Relaxed structures: P63/mmc Ti(0001) on R-3m PdCoO2(0001)

1 cell of Ti(0001) on 1 of PdCoO2(0001), with [1-210] along [1-210]; the film is strained by −3.9% and −3.9% in the plane and +2.5% along its normal. The learned potential PET-MAD placed the film on the substrate, for up to three pairs of terminations. DFT then relaxed up to 6 Å on each side of the interface, with the rest of the substrate held and the rest of the film rigid, and the same atoms of each slab alone.

The interface (2 Co, 4 O, 2 Pd and 5 Ti atoms), relaxed in r2SCAN+rVV10:
13
Lattice="2.817 0 0 -1.4085 2.4396 0 0 0 34.56" pbc="T T F"
Pd 0.01 0.014 6.883
O 2.815 0.003 8.948
Co 1.405 0.815 9.887
O -0.003 1.629 10.842
Pd -0.003 1.628 12.846
O -0.004 1.628 14.864
Co 2.812 0.002 15.785
O 1.405 0.814 17.057
Ti 2.812 0.001 18.429
Ti 0.002 1.624 20.707
Ti -1.405 2.436 23.132
Ti 0.004 1.62 25.534
Ti 1.409 2.428 27.762

The slab of R-3m PdCoO2(0001) alone (2 Co, 4 O and 2 Pd atoms), relaxed in r2SCAN+rVV10:
8
Lattice="2.817 0 0 -1.4085 2.4396 0 0 0 23.04" pbc="T T F"
Pd 0.01 0.014 6.633
O 2.815 0.003 8.698
Co 1.405 0.815 9.636
O -0.003 1.629 10.591
Pd -0.003 1.627 12.59
O -0.003 1.626 14.566
Co 1.406 2.439 15.552
O 1.407 0.812 16.434

The strained slab of P63/mmc Ti(0001) alone (5 Ti atoms), relaxed in r2SCAN+rVV10:
5
Lattice="2.817 0 0 -1.4085 2.4396 0 0 0 22.4" pbc="T T F"
Ti 2.784 0.003 6.535
Ti -0.024 1.623 8.759
Ti 1.397 2.437 11.195
Ti -0.011 1.621 13.598
Ti 1.394 2.429 15.826

The interface (2 Co, 4 O, 2 Pd and 5 Ti atoms), relaxed in r2SCAN+rVV10:
13
Lattice="2.817 0 0 -1.4085 2.4396 0 0 0 34.56" pbc="T T F"
O 1.409 0.821 6.622
Co 0 1.634 7.488
O 0.002 0.007 8.475
Pd 0.003 0.003 10.438
O 0.003 0 12.429
Co 1.412 0.813 13.388
O 0.003 1.627 14.35
Pd 0.004 1.625 16.52
Ti 1.42 0.806 18.593
Ti -1.403 2.436 20.885
Ti 1.413 0.809 23.346
Ti -1.403 2.432 25.749
Ti 1.41 0.801 27.977

The slab of R-3m PdCoO2(0001) alone (2 Co, 4 O and 2 Pd atoms), relaxed in r2SCAN+rVV10:
8
Lattice="2.817 0 0 -1.4085 2.4396 0 0 0 23.04" pbc="T T F"
O 1.409 0.821 6.633
Co 0 1.634 7.5
O 0.002 0.007 8.486
Pd 0.003 0.003 10.45
O 0.002 0 12.448
Co 1.41 0.814 13.409
O 0.002 1.627 14.367
Pd 0.007 1.624 16.414
